Relaxed surfaces of RuOCl2 (Immm)

Miller indices refer to the conventional cell with roughly a = 3.6 Å, b = 3.5 Å, c = 11.2 Å. A slab's termination, or an adsorbate's site, needn't be the most stable one. Unless it was free, the lattice is the bulk crystal's, which may come from another functional.

A (001) slab (12 Cl, 6 O and 6 Ru atoms), relaxed in r2SCAN+rVV10:
24
Lattice="3.5327 0 0 0 7.3236 0 0 0 28.871" pbc="T T F"
Cl 1.766 0 7.189
Cl 1.766 3.662 7.189
Ru 0 0 8.804
O 0 1.831 8.806
Ru 0 3.662 8.804
O 0 5.493 8.806
Cl 1.766 0 10.411
Cl 1.766 3.662 10.411
Cl 0 1.83 12.827
Cl 0 5.492 12.827
Ru 1.766 1.83 14.436
O 1.766 3.661 14.436
Ru 1.766 5.492 14.436
O 1.766 7.323 14.436
Cl 0 1.83 16.044
Cl 0 5.492 16.044
Cl 1.766 3.659 18.46
Cl 1.766 7.321 18.46
O 0 1.829 20.065
Ru 0 3.66 20.067
O 0 5.491 20.065
Ru 0 7.322 20.067
Cl 1.766 3.659 21.682
Cl 1.766 7.321 21.682
